Crystal record: BeCuAgSiS4 (I-4)

This crystal was derived from BeCu2SiS4 (I-42m; itself a constructed crystal) by replacing 50% of the Cu by Ag in an ordered pattern.

How was it computed?
Our DFT code relaxed the cell in r2SCAN, with our DFT code's soft PAW datasets, plane waves to 500 eV, Gaussian smearing of 0.02 eV. That geometry also served for the hybrid HSE06 (VASP). A copy was also relaxed with PBEsol (our DFT code).

Computing times, on virtual CPUs of a shared AMD EPYC server
Method | k-points | One run
r2SCAN (our DFT code) | 6×6×6 | 57 s on 1 CPU
PBEsol (our DFT code) | 6×6×6 | 29 s on 1 CPU
r2SCAN+D3(BJ) (our DFT code) | 6×6×6 | 27 s on 1 CPU
HSE06 (VASP) | 4×4×4 | not given
DD-r2SCANH (our DFT code) | 4×4×4 | 57 s on 2 CPUs
One run is the wall time to compute the 8-atom cell from scratch, at fixed geometry with those k-points, plus any analysis of its bands, orbitals and charges, which differs between methods. One run of DD-r2SCANH (our DFT code) leaves out the run for its permittivity.

The formation energy's elemental references include the S8 molecule.

Where are the atoms?
{"space_group": "I-4 (No. 82)", "abc_angstrom": [5.041, 5.041, 11.262], "angles": [90, 90, 90], "sites": [["Be", "2a", 0, 0, 0], ["Si", "2b", 0, 0, 0.5], ["S", "8g", 0.234, 0.2653, 0.3924], ["Ag", "2d", 0.5, 0, 0.25], ["Cu", "2c", 0, 0.5, 0.25]]}

Be has 4 S at 2.16 Å; Si has 4 S at 2.16 Å; Cu has 4 S at 2.32 Å.

What is known of its stability?
At 0 K, r2SCAN finds no imaginary vibration at the zone centre. Its r2SCAN energy of mixing from BeCu2SiS4 and BeAg2SiS4 in the I-42m structure is +24 meV/atom.

What does the calculation predict?
Property | r2SCAN | HSE06 | PBEsol
Band gap (eV) | 1.96 | 2.78 | 1.46
Formation energy (eV/atom) | −0.648 | n/a | −0.563
Volume per atom (Å³) | 17.89 | n/a | 17.44
Mean static permittivity | 8.5 | n/a | 9.3
Bulk modulus (GPa) | n/a | n/a | 87
Harmonic-mean electron mass (m_e) | 0.313 | n/a | 0.276

In r2SCAN the gap is direct; the valence edge is mainly S p and Cu d.